Relaxed structures: amorphous SiO2/HfO2 with an oxide layer of 75% Ca and 25% U

Each slab has the added oxide between SiO2 below and HfO2 above. Learned potentials melted, quenched and relaxed it. DFT then relaxed only its middle, for up to 12 steps.

A slab (Ca6Hf24O108Si24U2), relaxed in r2SCAN:
164
Lattice="10.5 0 0 0 10.5 0 0 0 29" pbc="T T F"
O 0.204 5.249 5.184
O 2.096 7.242 5.317
O 9.776 2.42 5.439
O 10 7.893 5.54
O 7.37 8.236 5.522
O 7.091 1.838 5.584
O 8.949 10.359 5.648
O 4.869 7.239 5.653
Si 0.604 6.722 5.804
Si 10.411 3.842 6.021
Si 8.625 1.405 6.071
Si 8.78 8.806 6.121
O 4.255 3.054 6.189
Si 3.409 7.758 6.162
O 3.461 9.398 6.186
Si 6.324 7.329 6.375
Si 5.748 2.313 6.472
O 1.421 3.504 6.604
O 7.015 5.874 6.564
O 9.135 4.276 6.934
O 5.224 0.851 6.993
Si 2.862 2.906 7.111
Si 3.783 0.12 7.217
O 2.651 1.291 7.18
O 6.499 3.457 7.344
Si 7.624 4.631 7.388
O 0.657 6.54 7.422
O 3.221 7.095 7.64
O 8.755 1.414 7.714
O 6.136 8.044 7.838
O 8.639 8.682 7.769
Si 1.826 6.92 8.463
O 3.176 3.6 8.569
Si 7.291 8.768 8.729
O 3.758 9.966 8.678
O 7.843 4.937 8.952
O 7.026 10.352 8.976
Si 8.22 0.914 9.149
O 1.763 8.315 9.329
O 1.76 5.65 9.476
Si 2.557 4.307 9.878
Si 3.188 8.976 9.867
O 9.458 0.252 9.971
O 7.557 2.111 10.018
O 4.089 7.594 10.161
O 7.424 8.227 10.199
Si 7.619 5.642 10.375
O 6.084 6.131 10.366
O 1.67 3.19 10.656
O 3.773 4.86 10.806
O 8.979 6.353 10.936
Si 4.605 6.252 10.972
Si 8.016 2.889 11.348
O 9.629 2.908 11.291
O 3.354 9.756 11.252
O 7.409 4.384 11.424
Si 9.934 10.321 11.454
Ca 5.803 8.735 11.585
O 10.287 8.74 11.574
Si 0.629 2.54 11.731
O 0.739 0.857 11.774
Si 9.633 7.31 12.09
O 4.735 6.654 12.515
O 8.828 0.154 12.576
O 7.321 2.326 12.694
O 0.36 6.49 12.824
Ca 2.775 0.363 13.127
O 0.988 3.098 13.185
O 8.465 7.608 13.202
O 6.152 10.039 13.421
O 8.922 4.591 13.536
Ca 6.669 4.344 13.862
Ca 3.039 6.978 14.013
U 7.699 0.858 14.246
O 3.795 9.139 14.196
U 0.068 4.843 14.264
Si 5.287 9.368 14.682
O 9.179 1.811 14.927
O 1.772 5.128 15.023
O 6.334 2.397 15.083
Hf 8.068 7.773 15.135
O 5.965 7.92 15.056
O 3.283 1.242 15.201
O 1.625 8.169 15.318
O 8.327 9.737 15.335
O 7.336 5.813 15.544
O 4.101 5.832 15.787
O 9.804 6.939 15.801
O 5.603 10.337 15.899
O 9.776 4.41 16.109
Hf 4.838 1.707 16.299
Si 0.679 7.581 16.444
Ca 2.466 9.925 16.595
Hf 5.594 6.647 16.782
Ca 10.143 2.34 16.956
Hf 2.776 5.019 17.134
O 4.073 3.336 17.309
Hf 8.376 5.321 17.316
O 1.34 6.457 17.434
O 7.457 7.572 17.382
O 1.504 3.561 17.519
O 0.409 8.718 17.56
O 1.127 0.84 17.846
O 6.339 5.02 17.779
O 3.833 0.665 17.904
O 8.276 3.375 17.857
O 6.36 1.358 17.962
O 4.544 7.757 18.017
Hf 2.555 2.201 18.541
Si 7.62 2.123 18.652
O 8.918 1.189 18.798
O 3.83 5.391 18.897
O 9.204 6.378 18.913
Hf 0.362 7.614 19.343
Hf 7.675 7.882 19.378
Hf 5.335 4.234 19.46
Hf 0.089 0.375 19.563
Hf 5.088 0.448 19.557
O 9.274 9 19.627
O 4.227 2.435 19.785
Hf 3.908 7.487 19.914
O 1.27 2.105 20.041
O 6.869 2.684 19.988
O 6.397 6.158 20.046
O 1.942 6.577 20.004
O 1.3 9.359 20.038
O 3.906 9.421 19.972
O 6.591 9.5 19.953
O 0.101 0.728 21.659
O 5.35 0.727 21.66
O 0.101 4.226 21.657
O 5.35 4.227 21.662
O 0.099 7.733 21.658
O 5.35 7.726 21.658
O 2.629 0.731 21.854
O 7.879 0.725 21.859
O 2.629 4.23 21.855
O 7.877 4.224 21.855
O 2.628 7.732 21.851
O 7.878 7.728 21.857
Hf 1.515 2.48 22.142
Hf 6.763 2.474 22.145
Hf 1.514 5.982 22.139
Hf 6.764 5.976 22.144
Hf 1.511 9.482 22.14
Hf 6.764 9.477 22.145
Hf 4.098 0.728 23.245
Hf 9.351 0.726 23.247
Hf 4.1 4.229 23.247
Hf 9.351 4.225 23.242
Hf 4.098 7.73 23.242
Hf 9.351 7.729 23.245
O 0.146 2.48 23.615
O 5.395 2.477 23.619
O 0.147 5.981 23.612
O 5.396 5.981 23.618
O 0.142 9.482 23.614
O 5.389 9.477 23.613
O 2.953 2.481 23.671
O 8.204 2.477 23.672
O 2.954 5.982 23.666
O 8.206 5.976 23.667
O 2.947 9.481 23.67
O 8.199 9.477 23.678

A slab (Ca6Hf24O108Si24U2), relaxed in r2SCAN:
164
Lattice="10.5 0 0 0 10.5 0 0 0 29" pbc="T T F"
O 7.592 0.254 5.24
O 5.003 0.852 5.23
O 8.409 8.034 5.245
O 2.281 0.068 5.516
O 10.147 10.115 5.466
O 7.334 5.437 5.617
O 4.732 4.597 5.68
O 6.743 2.852 5.785
Si 8.635 9.6 5.767
Si 6.46 1.243 5.9
Si 3.574 0.929 6.028
O 3.147 2.494 5.983
O 2.041 4.934 5.953
O 9.927 5.965 6.05
Si 8.407 6.592 6.075
Si 6.264 4.363 6.235
Si 3.355 4.049 6.368
Si 0.918 10.482 6.414
Si 0.693 5.272 6.821
O 0.814 1.424 7.137
O 8.428 9.501 7.377
O 3.861 0.274 7.504
O 6.341 0.931 7.493
O 0.218 3.897 7.486
O 7.872 6.981 7.568
O 0.94 9.397 7.618
O 5.873 8.886 7.684
O 6.105 4.55 7.867
O 3.555 4.084 7.994
O 1.153 6.205 8.049
Si 7.405 8.448 8.072
Si 5.293 10.36 8.145
Si 0.314 2.493 8.227
O 9.287 2.164 8.62
Si 4.897 4.13 8.907
Si 0.505 9.504 9.202
O 1.409 2.506 9.42
O 5.37 2.71 9.496
O 9.582 10.242 9.535
Si 1.033 6.537 9.613
O 5.292 0.157 9.726
O 7.372 8.358 9.693
O 0.411 8.022 9.787
Si 9.078 1.226 9.967
O 1.609 10.422 10.007
O 4.76 5.127 10.154
O 2.543 6.618 10.196
O 0.094 5.457 10.35
Si 5.923 1.494 10.415
O 7.562 1.407 10.485
Si 1.39 1.406 10.603
O 4.96 7.66 10.688
Si 3.986 6.385 10.842
O 10.285 1.567 11.129
Si 6.456 8.265 11.051
O 8.332 4.436 11.592
Si 9.761 5.099 11.725
O 2.435 1.83 11.765
O 5.276 1.916 11.862
O 6.427 9.61 11.865
O 7.069 7.102 12.092
O 3.762 5.871 12.364
O 9.646 6.667 12.446
Si 3.848 1.842 12.715
O 0.261 4.327 12.747
Ca 6.486 4.483 12.769
O 1.215 9.909 13.096
Si 8.265 7.132 13.213
O 3.893 0.342 13.346
Ca 0.471 2.196 13.396
O 3.782 3.005 13.772
O 3.828 8.027 13.774
Si 3.932 6.399 13.91
Ca 5.777 9.608 13.875
O 8.362 8.532 14.026
Ca 0.679 6.058 14.077
O 5.383 5.874 14.34
O 8.023 5.996 14.326
U 2.453 9.649 14.439
O 2.797 5.799 14.904
O 9.66 2.043 15.142
O 6.944 3.671 15.085
O 1.733 1.013 15.188
O 1.367 8.027 15.225
O 7.236 0.42 15.396
O 4.067 9.646 15.848
Hf 6.73 5.508 15.892
Hf 8.201 9.302 15.902
Hf 7.867 2.225 16.016
Ca 3.492 3.7 15.982
O 6.289 8.163 16.001
O 0.457 5.362 16.192
O 9.985 9.925 16.477
Hf 0.384 1.216 16.675
Si 4.907 8.574 16.775
Hf 1.962 6.957 16.878
O 5.18 4.973 17.043
O 3.981 7.286 17.048
O 1.441 2.962 17.225
O 8.129 5.485 17.353
O 9.343 2.311 17.604
O 3.882 2.208 17.767
O 6.827 2.329 17.768
O 2.577 5.27 17.855
O 7.929 9.19 17.871
U 0.315 4.609 18.011
O 1.846 8.673 17.961
O 5.023 9.31 18.249
O 0.368 6.575 18.366
O 1.217 0.651 18.523
Hf 4.455 5.609 18.82
Ca 10.149 9.054 18.795
Hf 2.295 2.218 19.123
Hf 5.273 2.322 19.128
O 6.106 7.022 19.081
Hf 3.152 9.243 19.248
Hf 8.212 2.014 19.301
Hf 7.644 5.712 19.306
O 6.107 4.306 19.425
Hf 6.858 9.039 19.446
O 6.482 0.667 19.614
O 0.933 3.746 19.601
O 8.848 3.995 19.723
O 9.142 0.393 19.814
O 3.687 0.685 19.809
O 3.744 3.771 19.777
O 3.658 7.427 19.793
O 8.585 7.547 19.814
O 2.402 2.216 21.41
O 7.651 2.22 21.421
O 2.4 5.72 21.414
O 7.647 5.722 21.427
O 2.398 9.211 21.41
O 7.645 9.215 21.423
O 4.931 2.216 21.611
O 10.178 2.217 21.615
O 4.93 5.716 21.608
O 10.176 5.717 21.615
O 4.927 9.213 21.616
O 10.174 9.213 21.619
Hf 3.818 0.464 21.893
Hf 9.066 0.465 21.905
Hf 3.816 3.965 21.893
Hf 9.064 3.966 21.908
Hf 3.813 7.464 21.896
Hf 9.06 7.465 21.909
Hf 1.156 2.213 22.998
Hf 6.401 2.214 23.005
Hf 1.151 5.714 23.001
Hf 6.395 5.715 23.008
Hf 1.154 9.211 23
Hf 6.399 9.213 23.008
O 0.009 0.465 23.427
O 2.449 0.462 23.364
O 5.254 0.466 23.427
O 7.696 0.467 23.376
O 0.008 3.967 23.429
O 2.449 3.961 23.367
O 5.252 3.967 23.424
O 7.695 3.962 23.382
O 0.007 7.462 23.431
O 2.449 7.467 23.374
O 5.252 7.461 23.427
O 7.695 7.469 23.387

A slab (Ca6Hf24O108Si24U2), relaxed in r2SCAN:
164
Lattice="10.5 0 0 0 10.5 0 0 0 29" pbc="T T F"
O 1.678 7.81 5.129
O 2.26 10.498 5.362
O 1.025 2.388 5.572
O 1.518 5.007 5.627
O 9.948 6.637 5.595
O 4.038 8.484 5.781
O 7.526 5.428 5.9
Si 1.042 6.544 5.911
Si 2.509 8.99 5.887
Si 2.102 1.363 6.237
O 3.497 2.172 6.227
O 5.747 3.474 6.302
Si 0.705 3.779 6.347
O 9.637 4.157 6.32
O 5.216 6.1 6.262
O 5.687 0.768 6.387
Si 9.001 5.64 6.449
Si 6.244 4.941 6.748
Si 4.978 2.168 6.842
Si 4.938 7.596 6.79
O 6.199 8.6 7.062
O 2.074 9.091 7.44
O 1.365 6.654 7.51
Si 6.011 10.142 7.529
O 1.629 1.094 7.786
O 0.963 3.523 7.949
O 8.922 6.267 7.941
O 7.383 0.137 8.196
O 9.574 1.588 8.245
O 4.189 7.248 8.158
O 6.573 4.87 8.355
Si 1.471 7.997 8.435
O 4.911 2.234 8.485
Si 0.591 2.062 8.589
O 4.709 10.22 8.554
O 10.448 8.305 8.862
Si 9.187 7.357 9.032
Si 8.236 1.189 9.064
Si 6.067 3.4 9.165
O 7.428 2.57 9.257
O 7.835 8.175 9.395
Si 3.899 7.407 9.762
O 2.257 7.619 9.801
Si 4.296 10.253 10.142
O 0.84 1.834 10.163
O 8.489 0.53 10.517
O 4.567 8.667 10.508
O 2.693 10.479 10.47
O 5.69 4.01 10.608
O 4.199 6.086 10.613
O 9.315 6.698 10.566
Si 7.888 7.536 10.909
O 5.219 0.777 10.955
Si 1.313 0.594 11.125
O 6.727 6.499 11.068
Si 5.517 5.454 11.326
O 0.154 9.91 11.267
O 1.589 4.478 11.786
Si 9.066 10.162 11.767
Ca 0.832 6.636 11.856
O 8.243 8.691 11.947
O 3.904 2.598 12.337
Si 5.009 1.387 12.512
O 1.483 1.14 12.623
O 5.494 5.458 12.918
O 6.374 2.058 13.092
O 8.888 0.195 13.231
U 2.119 3.379 13.212
O 2.213 7.642 13.336
O 4.582 0.159 13.425
O 8.085 5.314 13.945
Ca 2.658 9.809 13.862
O 0.252 6.175 14.112
O 0.141 3.494 14.186
Si 6.505 5.5 14.209
O 2.674 5.223 14.387
Si 1.8 6.596 14.506
Ca 10.285 1.254 14.553
O 2.621 2.489 14.744
Hf 6.688 2.39 15.012
O 6.402 6.93 15.041
O 5.929 4.297 15.086
Ca 7.713 9.127 15.059
Hf 9.582 4.808 15.218
O 0.88 9.927 15.154
O 7.963 0.82 15.747
O 8.358 3.273 15.85
Ca 3.832 4.178 16.024
O 1.771 7.188 16.015
O 5.242 2.002 16.211
O 9.212 7.844 16.155
Hf 0.565 8.721 16.604
O 0.04 1.962 16.702
O 4.413 6.551 16.684
Si 5.934 6.927 16.666
O 6.645 8.318 17.183
O 9.814 5.318 17.302
U 8.649 1.635 17.586
O 6.857 5.872 17.569
O 9.825 10.254 17.597
O 2.113 3.918 17.665
O 6.696 0.477 17.919
O 4.797 4.042 17.945
Hf 8.626 7.021 17.924
O 2.128 9.178 17.891
O 3.246 1.348 18.142
Hf 1.36 2.137 18.236
Ca 2.993 7.133 18.209
Hf 5.273 1.981 18.258
O 7.167 2.972 18.39
O 10.441 7.803 18.544
O 9.822 2.779 18.879
O 4.577 8.668 19.064
Hf 6.406 9.495 19.213
Hf 6.362 4.656 19.282
Hf 10.452 4.701 19.276
Hf 3.167 10.14 19.28
O 8.137 8.412 19.402
Hf 3.296 4.233 19.457
Hf 9.908 9.546 19.464
O 1.243 0.42 19.726
O 8.511 0.524 19.748
O 8.514 5.591 19.664
O 1.607 5.809 19.72
O 5.013 0.533 19.808
O 4.754 5.83 19.797
O 1.517 3.209 19.928
O 4.947 3.123 20.042
O 3.165 4.648 21.449
O 3.167 9.898 21.438
O 6.664 9.901 21.439
O 10.167 9.903 21.437
O 6.667 4.648 21.451
O 10.167 4.65 21.453
O 3.166 1.924 21.633
O 6.666 1.925 21.637
O 10.166 1.929 21.634
O 3.167 7.172 21.644
O 6.667 7.173 21.642
O 10.167 7.175 21.633
Hf 1.415 0.81 21.92
Hf 4.915 0.808 21.919
Hf 8.416 0.811 21.919
Hf 1.415 6.058 21.933
Hf 4.916 6.058 21.934
Hf 8.417 6.057 21.935
Hf 3.166 3.39 23.029
Hf 6.666 3.39 23.031
Hf 10.166 3.391 23.032
Hf 3.167 8.647 23.025
Hf 6.667 8.647 23.025
Hf 10.167 8.645 23.02
O 4.914 2.242 23.449
O 1.417 4.684 23.405
O 4.915 4.684 23.404
O 8.415 4.683 23.407
O 1.415 9.936 23.391
O 4.914 9.937 23.392
O 8.413 9.937 23.388
O 1.416 2.241 23.451
O 8.416 2.241 23.453
O 1.412 7.496 23.455
O 4.917 7.497 23.458
O 8.42 7.498 23.455

A slab (Ca6Hf24O108Si24U2), relaxed in r2SCAN:
164
Lattice="10.5 0 0 0 10.5 0 0 0 29" pbc="T T F"
O 0.426 2.668 5.138
O 5.72 2.302 5.203
O 3.056 2.138 5.261
O 8.345 2.953 5.291
O 6.562 4.777 5.769
Si 6.883 3.196 5.899
Si 9.728 3.36 5.999
Si 4.426 1.811 6.051
Si 1.737 2.535 6.094
O 10.031 4.957 6.124
O 4.343 6.039 6.093
O 3.531 8.483 6.172
O 1.696 6.511 6.272
O 4.562 0.267 6.428
Si 3.181 6.99 6.673
Si 5.746 5.693 6.818
O 1.871 3.975 6.863
Si 0.891 5.282 6.964
O 1.403 1.349 7.17
O 6.633 6.939 7.306
Si 4.098 9.515 7.294
O 4.299 2.592 7.475
O 6.863 2.815 7.493
O 9.836 2.84 7.553
O 9.449 0.381 8.028
Si 0.095 1.511 8.126
O 5.412 4.876 8.179
O 5.341 8.984 8.184
Si 5.512 3.273 8.294
O 3.284 7.019 8.308
O 7.892 8.933 8.355
O 2.936 9.624 8.446
O 0.522 5.616 8.503
Si 6.588 8.017 8.51
Si 8.548 10.162 9.153
Si 2.8 8.212 9.317
O 0.556 1.606 9.677
O 7.383 0.603 9.793
O 5.634 2.618 9.76
O 1.309 7.789 9.8
Si 0.763 6.249 9.954
O 6.593 7.445 10.017
O 9.652 9.869 10.317
O 1.834 5.21 10.539
O 3.78 8.211 10.569
Si 6.398 1.492 10.716
Si 0.119 0.56 10.89
O 9.97 6.345 10.922
Ca 3.169 1.729 11.108
O 5.211 0.801 11.513
O 9.287 3.899 11.542
O 4.037 4.15 11.506
O 1.48 0.106 11.555
Si 6.817 7.287 11.62
O 7.26 2.34 11.854
Si 2.735 4.991 11.858
O 7.571 5.87 11.892
O 9.714 1.336 11.976
Si 9.156 5.447 12.016
Si 3.859 7.769 12.134
O 7.652 8.503 12.301
Si 8.818 2.601 12.39
O 5.378 7.217 12.358
O 2.911 6.493 12.475
O 1.854 4.089 12.897
O 3.419 8.997 13.022
Ca 5.464 3.469 13.051
O 3.482 2.035 13.278
Ca 1.225 9.376 13.402
O 9.635 5.575 13.535
Ca 4.779 0.184 13.829
Si 7.765 8.952 13.896
O 8.875 2.82 13.973
Si 2.628 3.191 14.036
O 7.076 10.371 14.197
O 9.368 9.038 14.322
O 3.816 4.078 14.761
O 7.023 7.768 14.766
O 2.311 0.148 15.025
O 1.442 2.659 14.995
O 5.868 2.394 15.08
Ca 7.86 1.571 15.544
U 9.923 4.614 15.494
O 1.275 5.246 15.451
O 4.312 8.919 15.56
O 1.589 8.278 15.783
Si 2.814 9.387 15.92
Hf 5.54 7.31 16.009
O 3.547 6.473 16.081
O 9.563 6.577 16.084
O 8.28 4.152 16.17
Hf 9.776 8.539 16.284
Hf 4.997 3.526 16.38
Hf 1.553 1.461 16.633
O 0.093 10.486 16.792
O 5.916 5.369 16.85
O 10.485 2.879 17.133
O 3.343 2.546 17.202
U 1.999 6.33 17.154
O 2.835 10.17 17.358
O 6.112 8.24 17.508
O 8.488 9.2 17.584
O 6.369 2.964 17.863
O 0.427 5.429 17.965
O 0.343 8.064 18.112
O 3.305 4.98 18.298
O 3.384 7.732 18.452
O 1.248 1.301 18.76
Hf 6.842 4.791 18.762
Hf 10.357 10.139 18.828
O 8.293 6.368 18.953
O 9.12 1.162 19.221
Hf 10.322 2.823 19.155
Hf 7.101 8.05 19.172
Hf 3.504 9.765 19.201
O 4.332 1.093 19.31
Hf 3.416 2.876 19.251
Ca 6.756 1.42 19.524
O 5.759 6.389 19.485
Hf 10.275 6.875 19.562
O 8.595 3.858 19.741
Hf 3.711 6.311 19.793
O 1.642 3.588 19.924
O 5.105 3.922 19.902
O 1.673 6.401 19.917
O 8.948 8.833 19.945
O 5.367 9.158 19.904
O 1.651 9.47 19.931
O 3.468 2.502 21.52
O 6.975 2.5 21.523
O 10.466 2.502 21.523
O 6.971 7.749 21.515
O 3.467 7.755 21.513
O 10.465 7.754 21.512
O 3.465 5.027 21.716
O 6.968 5.027 21.716
O 10.463 5.028 21.715
O 3.469 10.281 21.709
O 6.968 10.277 21.704
O 10.465 10.281 21.707
Hf 1.713 3.913 22.006
Hf 5.216 3.915 22.007
Hf 8.716 3.91 22.01
Hf 1.715 9.166 21.993
Hf 5.217 9.164 21.997
Hf 8.717 9.16 21.993
Hf 3.468 1.249 23.102
Hf 6.969 1.242 23.102
Hf 10.465 1.245 23.103
Hf 3.464 6.503 23.099
Hf 6.967 6.5 23.102
Hf 10.464 6.502 23.099
O 1.716 0.099 23.522
O 5.221 0.099 23.525
O 8.715 0.094 23.523
O 1.718 2.54 23.477
O 5.215 2.541 23.477
O 8.717 2.537 23.485
O 1.713 5.353 23.53
O 5.216 5.355 23.529
O 8.714 5.351 23.532
O 1.713 7.794 23.465
O 5.212 7.795 23.471
O 8.716 7.792 23.471

A slab (Ca6Hf24O108Si24U2), relaxed in r2SCAN:
164
Lattice="10.5 0 0 0 10.5 0 0 0 29" pbc="T T F"
O 8.34 2.939 5.085
O 9.342 5.638 5.324
O 2.795 9.296 5.515
O 0.24 7.899 5.648
O 4.373 0.968 5.673
O 0.444 3.66 5.683
Si 9.357 4.074 5.771
O 2.63 5.498 5.789
O 7.881 7.636 6.045
O 5.598 9.187 6.095
O 5.832 3.13 6.213
Si 9.432 7.019 6.192
Si 4.148 9.952 6.22
O 2.979 3.093 6.289
Si 1.805 4.212 6.414
O 5.072 6.774 6.382
Si 1.552 8.604 6.388
Si 4.413 2.364 6.521
Si 7.42 2.819 6.493
Si 6.339 7.835 6.659
Si 3.541 6.37 6.837
O 8.438 3.956 7.169
O 2.469 7.542 7.252
O 0.802 9.751 7.251
O 7.462 1.465 7.426
O 9.897 6.681 7.732
O 3.784 10.035 7.813
O 1.189 4.68 7.871
O 4.423 2.023 8.109
O 3.766 5.393 8.112
O 6.7 7.83 8.237
Si 0.62 0.262 8.49
O 9.77 1.144 8.477
O 1.883 1.278 8.491
Si 3.447 0.871 8.674
Si 0.252 5.694 8.732
Si 8.202 1.289 8.881
O 5.822 4.319 9.153
Si 4.53 5.242 9.529
O 7.969 2.667 9.622
O 1.067 6.837 9.746
O 0.568 9.632 9.703
Si 6.402 7.523 9.771
O 7.866 10.495 9.752
O 9.792 5.03 9.893
O 5.061 6.687 9.977
O 3.827 0.515 10.185
Si 6.696 3.445 10.188
O 7.762 6.746 10.163
Si 1.158 8.348 10.519
O 6.182 8.839 10.65
O 5.69 2.395 10.846
O 3.675 4.721 10.805
Si 8.53 5.532 10.848
O 2.677 8.774 10.958
Si 7.404 9.775 11.139
O 7.413 4.439 11.218
Si 3.148 10.263 11.466
O 1.885 0.683 11.857
O 0.389 8.123 11.943
O 8.429 8.752 11.86
O 6.971 0.387 12.186
Ca 0.795 5.324 12.156
O 0.588 3.089 12.261
O 9.077 5.917 12.309
O 3.247 2.784 12.435
Si 3.724 4.38 12.449
Si 1.744 2.065 12.736
O 4.267 10.349 12.657
U 5.525 1.758 12.781
Si 9.76 8.995 12.846
O 9.975 0.011 13.079
O 5.203 4.198 13.074
O 2.722 5.317 13.259
O 7.156 2.629 13.562
O 6.11 7.694 13.621
Hf 7.862 6.847 13.721
Ca 9.577 1.996 13.886
O 9.376 8.046 14.149
O 1.589 1.795 14.293
O 4.873 1.845 14.563
O 3.379 8.441 14.572
U 5.078 9.139 14.811
O 7.463 5.427 14.949
O 6.869 9.944 14.906
Hf 6.182 3.887 15.058
Ca 3.012 6.256 15.626
O 10.107 3.438 15.818
Ca 2.98 2.354 15.902
O 4.453 4.354 15.927
O 9.332 0.948 16.052
O 6.935 2.563 16.274
O 5.055 7.777 16.382
O 0.764 6.185 16.507
O 5.167 0.108 16.571
Hf 7.308 0.609 16.605
Si 10.146 2.109 16.822
Hf 10.28 4.779 17.349
O 1.18 2.075 17.353
Ca 9.876 7.935 17.532
O 8.181 9.532 17.675
O 8.814 5.958 17.921
O 3.26 6.229 17.995
O 3.662 2.292 18.122
O 9.264 2.678 18.08
O 3.245 9.516 18.142
Ca 4.733 4.406 18.289
Hf 4.576 7.786 18.377
Hf 4.665 0.525 18.509
O 6.656 1.127 18.59
O 1.039 4.402 18.899
O 5.939 6.485 18.873
O 0.948 7.801 19.236
O 6.627 4 19.253
O 5.661 9.317 19.258
Hf 2.073 2.423 19.412
O 1.03 0.705 19.601
Hf 7.943 2.579 19.607
Hf 7.656 5.821 19.589
Hf 2.115 6.027 19.632
Hf 7.613 9.577 19.594
Hf 1.978 9.497 19.72
O 8.468 7.781 20.017
O 3.276 4.277 20.107
O 3.506 0.747 20.167
O 8.653 0.697 20.181
O 8.928 4.277 20.199
O 3.415 7.715 20.153
O 2.241 2.496 21.772
O 7.493 2.496 21.762
O 2.243 5.995 21.774
O 7.494 5.996 21.762
O 2.241 9.498 21.773
O 7.492 9.497 21.763
O 4.767 2.492 21.968
O 10.02 2.493 21.963
O 4.768 5.991 21.966
O 10.021 5.993 21.961
O 4.767 9.492 21.968
O 10.019 9.492 21.964
Hf 8.906 0.742 22.248
Hf 8.906 4.242 22.247
Hf 8.907 7.742 22.247
Hf 3.654 0.742 22.26
Hf 3.654 4.241 22.259
Hf 3.655 7.742 22.258
Hf 6.243 2.491 23.349
Hf 6.243 5.991 23.349
Hf 6.243 9.491 23.35
Hf 0.989 2.491 23.355
Hf 0.989 5.991 23.355
Hf 0.989 9.491 23.355
O 2.284 0.745 23.732
O 7.536 0.744 23.72
O 2.283 4.242 23.731
O 7.536 4.244 23.718
O 2.284 7.744 23.729
O 7.535 7.743 23.717
O 5.097 0.741 23.781
O 10.343 0.742 23.776
O 5.096 4.242 23.78
O 10.342 4.243 23.777
O 5.096 7.741 23.78
O 10.342 7.741 23.777

A slab (Ca6Hf24O108Si24U2), relaxed in r2SCAN:
164
Lattice="10.5 0 0 0 10.5 0 0 0 29" pbc="T T F"
O 6.88 1.986 5.327
O 9.453 3.037 5.317
O 0.9 5.006 5.421
O 8.8 5.603 5.542
O 7.811 8.13 5.562
O 8.746 0.333 5.7
O 3.539 5.602 5.718
O 6.226 5.941 5.821
Si 8.409 1.913 5.903
Si 9.922 4.499 5.937
O 1.839 7.519 5.931
O 4.389 0.881 5.98
O 4.967 3.49 6.026
Si 5.539 1.998 6.25
Si 2.026 5.938 6.184
Si 7.684 6.596 6.164
O 10.185 8.838 6.25
O 2.057 10.131 6.232
Si 4.941 5.082 6.337
Si 8.664 9.329 6.311
Si 1.22 8.806 6.674
Si 3.386 0.126 7.021
O 8.416 2.32 7.474
O 10.035 4.465 7.566
O 3.985 9.291 7.707
O 5.978 1.661 7.796
O 1.813 5.718 7.785
O 7.998 6.759 7.778
O 8.048 9.364 7.831
O 4.933 5.23 7.94
O 3.024 1.074 8.265
O 1.264 8.725 8.295
O 1.68 3.224 8.363
Si 0.859 4.606 8.48
O 5.887 7.891 8.489
Si 7.259 2.281 8.589
Si 7.469 8.053 8.63
Si 4.512 8.521 9.008
Si 2.745 2.341 9.188
O 6.725 3.677 9.215
Si 5.218 4.313 9.241
O 4.135 3.126 9.416
O 3.612 7.323 9.643
O 7.777 1.255 9.703
Si 0.754 8.922 9.783
O 9.946 9.901 9.801
O 0.442 4.903 10.018
O 7.897 8.045 10.202
O 4.891 9.572 10.158
O 0.485 7.445 10.386
Si 9.022 0.57 10.465
O 5.052 5.257 10.526
O 2.135 1.98 10.646
O 1.887 9.587 10.714
O 9.994 1.761 10.896
Si 3.966 6.387 10.915
Si 0.947 6.044 11.046
O 2.518 5.759 11.322
O 8.156 10.312 11.638
Si 0.899 1.975 11.7
Si 7.995 8.68 11.69
Ca 5.43 0.012 11.939
O 4.57 7.058 12.235
Si 1.969 9.808 12.311
O 9.255 8.149 12.489
O 0.331 6.091 12.575
O 6.628 8.547 12.562
O 0.997 0.602 12.668
O 0.78 3.142 12.735
O 3.414 10.219 12.824
O 6.999 6.034 13.112
O 1.328 8.521 13.072
Si 5.874 7.194 13.211
O 8.398 3.352 13.279
Si 0.032 7.57 13.27
O 3.415 2.708 13.814
Ca 1.765 4.423 14.249
U 8.254 4.798 14.421
Ca 10.084 2.054 14.5
O 5.458 0.894 14.681
O 5.348 7.42 14.689
U 3.308 1.091 14.769
O 10.191 7.358 14.799
O 6.363 3.915 15.012
O 10.046 4.265 15.022
O 1.562 1.83 15.72
O 3.264 9.916 15.693
O 8.157 1.648 15.79
O 2.735 5.387 16
Ca 4.965 5.526 15.962
O 8.044 6.044 16.031
Hf 6.131 2.267 16.095
O 7.837 9.147 16.079
Ca 5.53 9.112 16.151
Hf 9.214 7.798 16.546
O 4.079 2.133 16.551
Hf 8.306 0.325 17.194
O 6.343 0.545 17.536
O 0.51 6.92 17.548
O 6.01 3.764 17.624
O 5.907 6.75 17.585
Ca 2.235 8.702 17.562
O 9.902 9.547 17.562
O 0.878 3.603 17.722
O 8.658 3.817 17.708
Hf 2.362 2.161 17.836
Hf 2.006 5.393 17.828
O 1.731 0.283 18.038
Hf 7.502 5.341 18.204
O 8.482 7.241 18.337
O 4.353 9.138 18.273
O 3.305 3.986 18.545
O 3.183 6.81 18.637
O 9.183 1.348 18.753
O 3.875 1.597 19.177
Hf 9.961 3.476 19.176
Hf 5.01 7.329 19.216
Hf 0.212 0.112 19.278
Hf 5.273 0.141 19.317
Hf 5.029 3.395 19.364
Hf 10.137 6.878 19.447
O 8.873 5.215 19.742
O 0.908 5.31 19.744
O 1 1.966 19.795
O 6.031 5.314 19.774
O 0.768 8.697 19.801
O 6.316 1.865 19.874
O 6.261 8.879 19.883
O 5.018 0.077 21.471
O 10.267 0.075 21.468
O 5.017 3.575 21.472
O 10.266 3.57 21.463
O 5.017 7.075 21.471
O 10.265 7.073 21.464
O 2.298 0.074 21.662
O 7.548 0.079 21.666
O 2.297 3.576 21.659
O 7.546 3.577 21.665
O 2.296 7.074 21.663
O 7.546 7.078 21.671
Hf 1.183 1.824 21.945
Hf 1.184 5.323 21.945
Hf 1.184 8.824 21.947
Hf 6.432 1.828 21.955
Hf 6.434 5.327 21.956
Hf 6.435 8.829 21.954
Hf 3.77 0.074 23.054
Hf 9.021 0.077 23.054
Hf 3.768 3.574 23.054
Hf 9.022 3.574 23.052
Hf 3.771 7.073 23.055
Hf 9.024 7.075 23.055
O 5.068 1.825 23.431
O 10.32 1.825 23.424
O 5.069 5.326 23.43
O 10.32 5.323 23.42
O 5.068 8.824 23.427
O 10.32 8.82 23.423
O 2.625 1.827 23.47
O 7.877 1.828 23.479
O 2.625 5.324 23.476
O 7.879 5.325 23.481
O 2.626 8.825 23.477
O 7.878 8.831 23.481
